Relaxed structures from a DFT study of Se on As's site at the coherent twin boundary on (111) in InAs (F-43m)

They can include metastable forms and reference structures, such as a clean host or a free molecule. Learned potentials proposed many of the starting structures, and made any amorphous part.

A guest at one site (As119In120Se, charge +1), relaxed in r2SCAN:
240
Lattice="12.9594 -7.4821 0 0 14.9643 0 0 0 35.287" pbc="T T T"
As 6.481 -3.741 2.635
As 10.8 -3.741 2.635
As 0.001 0 2.635
As 4.32 0 2.635
As 8.64 0 2.636
As 2.16 3.741 2.635
As 6.48 3.741 2.635
As 10.8 3.741 2.635
As 0.001 7.483 2.635
As 4.32 7.482 2.636
As 8.64 7.482 2.635
As 2.16 11.223 2.635
In 8.641 -4.988 3.511
In 2.161 -1.247 3.51
In 6.48 -1.247 3.511
In 10.801 -1.247 3.511
In 0.001 2.495 3.51
In 4.32 2.494 3.511
In 8.64 2.495 3.511
In 2.16 6.235 3.511
In 6.481 6.235 3.511
In 10.8 6.235 3.51
In 0.001 9.977 3.511
In 4.321 9.977 3.511
As 8.641 -4.988 6.159
As 2.16 -1.246 6.158
As 6.479 -1.247 6.158
As 10.801 -1.247 6.158
As 0.001 2.494 6.158
As 4.32 2.494 6.159
As 8.641 2.496 6.158
As 2.16 6.235 6.158
As 6.481 6.235 6.158
As 10.8 6.236 6.158
As 0.001 9.977 6.159
As 4.32 9.978 6.158
In 10.801 -6.235 7.038
In 4.32 -2.493 7.04
In 8.64 -2.493 7.037
In 2.16 1.247 7.038
In 6.481 1.248 7.037
In 10.8 1.247 7.037
In 0.001 4.987 7.04
In 4.321 4.989 7.037
In 8.642 4.989 7.04
In 2.161 8.729 7.037
In 6.48 8.73 7.037
In 0.001 12.472 7.038
As 10.799 -6.234 9.699
As 4.319 -2.493 9.701
As 8.639 -2.492 9.696
As 2.161 1.248 9.699
As 6.482 1.248 9.696
As 10.799 1.245 9.696
As 0 4.988 9.701
As 4.321 4.99 9.696
As 8.641 4.989 9.701
As 2.161 8.728 9.696
As 6.478 8.73 9.696
As 0 12.469 9.699
In 8.636 -4.986 10.566
In 2.159 -1.246 10.568
In 6.48 -1.245 10.571
In 10.798 -1.248 10.571
In 0 2.493 10.568
In 4.323 2.496 10.566
In 8.641 2.493 10.571
In 2.161 6.234 10.571
In 6.479 6.237 10.571
In 10.801 6.236 10.568
In 0 9.972 10.566
In 4.318 9.975 10.571
As 8.63 -4.982 13.216
As 2.176 -1.256 13.23
As 6.482 -1.246 13.221
As 10.798 -1.245 13.221
As 0 2.513 13.23
As 4.33 2.5 13.216
As 8.64 2.493 13.221
As 2.161 6.237 13.221
As 6.478 6.236 13.221
As 10.784 6.226 13.23
As 0 9.965 13.216
As 4.321 9.975 13.221
In 0 0 13.991
In 6.472 -3.737 14.105
In 10.783 -3.737 14.093
In 4.332 0.013 14.093
In 8.639 0 14.103
In 2.177 3.745 14.093
In 6.487 3.746 14.105
In 10.805 3.724 14.093
In 0 7.474 14.105
In 4.32 7.482 14.103
In 8.628 7.495 14.093
In 2.155 11.207 14.093
As 10.809 -3.727 16.742
As 4.326 -0.015 16.742
As 10.783 3.744 16.742
As 2.15 3.754 16.742
As 8.633 7.467 16.742
As 2.177 11.225 16.742
As 6.483 -3.743 16.751
Se 0 0 16.755
As 8.639 0 16.75
As 6.476 3.739 16.751
As 0 7.486 16.751
As 4.32 7.482 16.75
In 8.636 -2.491 17.644
In 6.483 1.248 17.644
In 10.798 1.243 17.644
In 4.323 4.991 17.644
In 2.161 8.725 17.644
In 6.475 8.731 17.644
In 10.705 -6.181 17.677
In 4.331 -2.501 17.655
In 2.253 1.301 17.678
In 0 5.002 17.655
In 8.627 4.981 17.655
In 0 12.361 17.678
As 10.81 -6.241 20.299
As 4.328 -2.499 20.291
As 8.643 -2.494 20.284
As 2.149 1.241 20.299
As 6.478 1.244 20.284
As 10.798 1.25 20.284
As 0 4.998 20.29
As 4.316 4.988 20.284
As 8.631 4.983 20.291
As 2.161 8.732 20.284
As 6.481 8.726 20.284
As 0 12.482 20.299
In 8.634 -4.985 21.172
In 2.176 -1.257 21.179
In 6.485 -1.247 21.176
In 10.796 -1.242 21.176
In -0.001 2.513 21.179
In 4.324 2.497 21.172
In 8.636 2.488 21.176
In 2.162 6.24 21.176
In 6.473 6.235 21.176
In 10.783 6.225 21.179
In -0.001 9.97 21.172
In 4.322 9.97 21.176
As 8.642 -4.99 23.809
As 2.16 -1.248 23.814
As 6.481 -1.248 23.812
As 10.799 -1.245 23.812
As 0 2.494 23.814
As 4.316 2.492 23.809
As 8.637 2.492 23.812
As 2.16 6.237 23.812
As 6.477 6.234 23.812
As 10.799 6.235 23.814
As 0 9.979 23.809
As 4.321 9.975 23.812
In 6.481 -3.743 24.7
In 10.798 -3.739 24.702
In -0.001 -0.001 24.702
In 4.322 -0.001 24.702
In 8.639 -0.001 24.704
In 2.16 3.743 24.702
In 6.477 3.739 24.7
In 10.797 3.739 24.702
In -0.001 7.484 24.7
In 4.319 7.482 24.704
In 8.636 7.481 24.702
In 2.161 11.221 24.702
As 6.481 -3.742 27.349
As 0 0 27.35
As 6.479 3.74 27.349
As 0 7.483 27.349
As 10.799 -3.741 27.35
As 4.32 0 27.35
As 8.64 0 27.352
As 2.16 3.741 27.35
As 10.799 3.741 27.35
As 4.32 7.482 27.352
As 8.639 7.482 27.35
As 2.16 11.223 27.35
In 8.64 -4.988 28.233
In 2.16 -1.247 28.232
In 6.48 -1.248 28.232
In 10.8 -1.247 28.232
In 0 2.494 28.232
In 4.32 2.494 28.233
In 8.639 2.494 28.232
In 2.16 6.236 28.232
In 6.48 6.234 28.232
In 10.8 6.235 28.232
In 0 9.976 28.233
In 4.321 9.977 28.232
As 8.64 -4.988 30.874
As 2.16 -1.247 30.873
As 6.479 -1.248 30.873
As 10.8 -1.247 30.873
As 0 2.494 30.873
As 4.32 2.494 30.874
As 8.639 2.494 30.873
As 2.159 6.235 30.873
As 6.48 6.234 30.873
As 10.799 6.235 30.873
As 0 9.976 30.874
As 4.32 9.976 30.873
In 10.8 -6.235 31.753
In 4.32 -2.494 31.753
In 8.64 -2.494 31.753
In 2.16 1.247 31.753
In 6.48 1.247 31.753
In 10.8 1.247 31.753
In 0 4.988 31.753
In 4.32 4.988 31.753
In 8.64 4.988 31.753
In 2.16 8.729 31.753
In 6.48 8.729 31.753
In 0 12.47 31.753
As 10.8 -6.235 34.397
As 4.32 -2.494 34.397
As 8.64 -2.494 34.397
As 2.16 1.247 34.397
As 6.48 1.247 34.397
As 10.8 1.247 34.397
As 0 4.988 34.397
As 4.32 4.988 34.397
As 8.64 4.988 34.397
As 2.16 8.729 34.397
As 6.48 8.729 34.397
As 0 12.47 34.397
In 6.481 -3.741 35.275
In 10.8 -3.741 35.275
In 0.001 0 35.275
In 4.32 0 35.275
In 8.64 0 35.276
In 2.161 3.741 35.275
In 6.48 3.741 35.275
In 10.8 3.741 35.275
In 0.001 7.483 35.275
In 4.32 7.482 35.276
In 8.64 7.482 35.275
In 2.16 11.223 35.275
